Relaxed structures: Fm-3m KF(100) on Immm RbO(011)

8 cells of KF(100) on 6 of RbO(011), with [01-1] along [3-11]; the film is strained by +4.5% and −1.7% in the plane and −0.2% along its normal. The learned potential PET-MAD placed the film on the substrate, for up to three pairs of terminations. DFT then relaxed up to 6 Å on each side of the interface, with the rest of the substrate held and the rest of the film rigid, and the same atoms of each slab alone.

The interface (56 F, 56 K, 48 O and 48 Rb atoms), relaxed in r2SCAN+rVV10:
208
Lattice="-6.21 4.6033 0 -6.21 -13.8101 0 0 0 48" pbc="T T F"
Rb -6.223 -12.182 6.688
Rb -8.293 -7.579 6.688
Rb -4.153 -7.579 6.688
Rb -6.223 -2.975 6.688
Rb -2.083 -2.975 6.688
Rb -4.153 1.628 6.688
O -10.366 -9.355 7.244
O -6.226 -9.355 7.244
O -8.296 -4.752 7.244
O -4.156 -4.752 7.244
O -6.226 -0.148 7.244
O -2.086 -0.148 7.244
O -10.367 -8.367 8.392
O -6.228 -8.367 8.392
O -8.297 -3.763 8.392
O -4.157 -3.763 8.392
O -6.228 0.84 8.392
O -2.087 0.84 8.392
Rb -8.292 -10.162 8.934
Rb -10.362 -5.559 8.934
Rb -6.222 -5.559 8.934
Rb -8.292 -0.956 8.934
Rb -4.152 -0.956 8.934
Rb -6.222 3.648 8.934
Rb -10.35 -8.301 11.255
Rb -6.21 -8.301 11.255
Rb -8.28 -3.698 11.255
Rb -4.14 -3.698 11.255
Rb -6.21 0.906 11.255
Rb -2.07 0.906 11.255
O -8.28 -10.106 11.792
O -10.35 -5.503 11.792
O -6.21 -5.503 11.792
O -8.28 -0.9 11.792
O -4.14 -0.9 11.792
O -6.21 3.704 11.792
O -6.21 -13.73 12.948
O -8.28 -9.127 12.948
O -4.14 -9.127 12.948
O -6.21 -4.524 12.948
O -2.07 -4.524 12.948
O -4.14 0.08 12.948
Rb -6.21 -10.932 13.484
Rb -8.28 -6.329 13.484
Rb -4.14 -6.329 13.484
Rb -6.21 -1.726 13.484
Rb -2.07 -1.726 13.484
Rb -4.14 2.878 13.484
Rb -6.21 -13.661 15.796
Rb -8.28 -9.058 15.796
Rb -4.14 -9.058 15.796
Rb -6.21 -4.454 15.796
Rb -2.07 -4.454 15.796
Rb -4.14 0.149 15.796
O -6.21 -10.863 16.332
O -8.28 -6.26 16.332
O -4.14 -6.26 16.332
O -6.21 -1.656 16.332
O -2.07 -1.656 16.332
O -4.14 2.947 16.332
O -10.35 -9.884 17.489
O -6.21 -9.884 17.489
O -8.28 -5.28 17.489
O -4.14 -5.28 17.489
O -6.21 -0.677 17.489
O -2.07 -0.677 17.489
Rb -8.271 -11.692 18.031
Rb -10.346 -7.096 18.021
Rb -6.212 -7.082 18.035
Rb -8.281 -2.463 18.042
Rb -4.146 -2.464 18.038
Rb -6.207 2.129 18.043
Rb -6.174 -9.844 20.333
Rb -8.294 -5.194 20.317
Rb -4.171 -5.137 20.341
Rb -10.295 -9.862 20.365
Rb -6.195 -0.566 20.381
Rb -2.038 -0.629 20.385
O -10.306 -7.067 20.848
O -8.214 -11.683 20.922
O -6.235 -6.986 20.884
O -8.309 -2.353 20.9
O -4.15 -2.403 20.93
O -6.157 2.162 20.983
O -8.187 -10.641 22.011
O -10.313 -6.046 21.957
O -6.247 -5.978 22.008
O -8.319 -1.338 22.017
O -4.157 -1.41 22.065
O -6.15 3.157 22.114
Rb -4.169 -7.752 22.481
Rb -6.11 -12.498 22.567
Rb -8.221 -7.837 22.562
Rb -6.325 -3.177 22.574
Rb -2.095 -3.168 22.614
Rb -4.045 1.399 22.66
K -7.212 -5.768 25.267
K -8.045 -0.699 25.28
K -5.83 2.383 25.341
F -6.196 -13.422 25.402
F -9.351 -11.277 25.449
K -6.627 -10.846 25.383
F -6.968 -8.322 25.383
F -7.592 -3.226 25.373
F -2.234 -2.656 25.429
F -5.346 -0.23 25.422
K -2.658 -0.053 25.432
K -9.725 -8.652 25.5
F -10.022 -6.065 25.539
F -4.518 -5.501 25.471
K -4.855 -2.839 25.482
K -4.17 -8.115 25.626
K -6.165 -13.499 28.047
K -9.276 -11.253 28.05
F -6.557 -10.912 28.014
K -6.942 -8.332 28.048
F -7.28 -5.76 28.002
K -7.649 -3.187 28.036
F -4.952 -2.86 28.045
F -8.068 -0.616 27.994
K -5.38 -0.26 28.029
F -2.646 -0.035 28.025
F -5.772 2.332 28.015
F -9.648 -8.659 28.056
F -4.195 -8.066 28.105
K -10.007 -6.066 28.084
K -4.57 -5.459 28.059
K -2.231 -2.632 28.053
F -6.139 -13.529 30.675
F -9.244 -11.228 30.675
K -6.527 -10.94 30.675
K -9.633 -8.638 30.675
F -6.916 -8.351 30.675
K -4.199 -8.063 30.675
F -10.021 -6.049 30.675
K -7.304 -5.761 30.675
F -4.587 -5.474 30.675
F -7.692 -3.172 30.675
K -4.975 -2.884 30.675
F -2.258 -2.596 30.675
K -8.08 -0.583 30.675
F -5.363 -0.295 30.675
K -2.646 -0.007 30.675
K -5.751 2.295 30.675
K -6.139 -13.529 33.307
K -9.244 -11.228 33.307
F -6.527 -10.94 33.307
F -9.633 -8.638 33.307
K -6.916 -8.351 33.307
F -4.199 -8.063 33.307
K -10.021 -6.049 33.307
F -7.304 -5.761 33.307
K -4.587 -5.474 33.307
K -7.692 -3.172 33.307
F -4.975 -2.884 33.307
K -2.258 -2.596 33.307
F -8.08 -0.583 33.307
K -5.363 -0.295 33.307
F -2.646 -0.007 33.307
F -5.751 2.295 33.307
F -6.139 -13.529 35.938
F -9.244 -11.228 35.938
K -6.527 -10.94 35.938
K -9.633 -8.638 35.938
F -6.916 -8.351 35.938
K -4.199 -8.063 35.938
F -10.021 -6.049 35.938
K -7.304 -5.761 35.938
F -4.587 -5.474 35.938
F -7.692 -3.172 35.938
K -4.975 -2.884 35.938
F -2.258 -2.596 35.938
K -8.08 -0.583 35.938
F -5.363 -0.295 35.938
K -2.646 -0.007 35.938
K -5.751 2.295 35.938
K -6.129 -13.522 38.573
K -9.234 -11.22 38.573
F -6.531 -10.937 38.584
F -9.636 -8.635 38.584
K -6.905 -8.343 38.573
F -4.202 -8.059 38.584
K -10.01 -6.042 38.573
F -7.307 -5.758 38.584
K -4.576 -5.466 38.573
K -7.681 -3.165 38.573
F -4.978 -2.881 38.584
K -2.248 -2.589 38.573
F -8.084 -0.579 38.584
K -5.353 -0.288 38.573
F -2.65 -0.004 38.584
F -5.755 2.298 38.584
F -6.141 -13.531 41.184
F -9.246 -11.23 41.184
K -6.528 -10.941 41.206
K -9.633 -8.639 41.206
F -6.917 -8.353 41.184
K -4.199 -8.064 41.206
F -10.022 -6.051 41.184
K -7.304 -5.762 41.206
F -4.588 -5.476 41.184
F -7.693 -3.174 41.184
K -4.975 -2.885 41.206
F -2.259 -2.599 41.184
K -8.08 -0.584 41.206
F -5.364 -0.297 41.184
K -2.646 -0.008 41.206
K -5.751 2.293 41.206

The strained slab of Fm-3m KF(100) alone (56 F and 56 K atoms), relaxed in r2SCAN+rVV10:
112
Lattice="-6.21 4.6033 0 -6.21 -13.8101 0 0 0 28.8" pbc="T T F"
F -6.129 -13.53 6.519
F -9.234 -11.228 6.519
K -6.516 -10.94 6.501
K -9.621 -8.639 6.501
F -6.905 -8.351 6.519
K -4.188 -8.063 6.501
F -10.01 -6.049 6.519
K -7.293 -5.762 6.501
F -4.576 -5.474 6.519
F -7.681 -3.172 6.519
K -4.964 -2.885 6.501
F -2.248 -2.597 6.519
K -8.069 -0.583 6.501
F -5.353 -0.295 6.519
K -2.635 -0.007 6.501
K -5.74 2.294 6.501
K -6.128 -13.53 9.138
K -9.233 -11.228 9.138
F -6.517 -10.94 9.129
F -9.622 -8.638 9.129
K -6.904 -8.351 9.138
F -4.189 -8.062 9.129
K -10.009 -6.049 9.138
F -7.293 -5.761 9.129
K -4.576 -5.474 9.138
K -7.681 -3.172 9.138
F -4.965 -2.884 9.129
K -2.247 -2.596 9.138
F -8.07 -0.582 9.129
K -5.352 -0.295 9.138
F -2.636 -0.007 9.129
F -5.741 2.295 9.129
F -6.128 -13.53 11.769
F -9.233 -11.228 11.769
K -6.516 -10.94 11.769
K -9.621 -8.639 11.769
F -6.904 -8.351 11.769
K -4.187 -8.063 11.769
F -10.009 -6.049 11.769
K -7.292 -5.761 11.769
F -4.576 -5.474 11.769
F -7.681 -3.172 11.769
K -4.964 -2.884 11.769
F -2.247 -2.597 11.769
K -8.069 -0.583 11.769
F -5.352 -0.295 11.769
K -2.635 -0.007 11.769
K -5.74 2.294 11.769
K -6.128 -13.53 14.4
K -9.233 -11.228 14.4
F -6.516 -10.94 14.4
F -9.621 -8.639 14.4
K -6.904 -8.351 14.4
F -4.187 -8.063 14.4
K -10.009 -6.049 14.4
F -7.292 -5.761 14.4
K -4.576 -5.474 14.4
K -7.681 -3.172 14.4
F -4.964 -2.884 14.4
K -2.247 -2.597 14.4
F -8.069 -0.583 14.4
K -5.352 -0.295 14.4
F -2.635 -0.007 14.4
F -5.74 2.294 14.4
F -6.128 -13.53 17.032
F -9.233 -11.228 17.032
K -6.516 -10.94 17.032
K -9.621 -8.639 17.032
F -6.904 -8.351 17.032
K -4.187 -8.063 17.032
F -10.009 -6.049 17.032
K -7.292 -5.761 17.032
F -4.576 -5.474 17.032
F -7.681 -3.172 17.032
K -4.964 -2.884 17.032
F -2.247 -2.597 17.032
K -8.069 -0.583 17.032
F -5.352 -0.295 17.032
K -2.635 -0.007 17.032
K -5.74 2.294 17.032
K -6.117 -13.522 19.666
K -9.223 -11.221 19.666
F -6.52 -10.937 19.677
F -9.625 -8.635 19.677
K -6.894 -8.344 19.666
F -4.191 -8.059 19.677
K -9.999 -6.042 19.666
F -7.296 -5.758 19.677
K -4.565 -5.466 19.666
K -7.67 -3.165 19.666
F -4.967 -2.881 19.677
K -2.236 -2.589 19.666
F -8.072 -0.579 19.677
K -5.341 -0.288 19.666
F -2.638 -0.004 19.677
F -5.743 2.298 19.677
F -6.13 -13.531 22.278
F -9.235 -11.23 22.278
K -6.516 -10.941 22.299
K -9.621 -8.64 22.299
F -6.906 -8.353 22.278
K -4.188 -8.064 22.299
F -10.011 -6.051 22.278
K -7.293 -5.763 22.299
F -4.577 -5.476 22.278
F -7.682 -3.174 22.278
K -4.964 -2.885 22.299
F -2.248 -2.599 22.278
K -8.069 -0.584 22.299
F -5.353 -0.297 22.278
K -2.635 -0.008 22.299
K -5.74 2.293 22.299
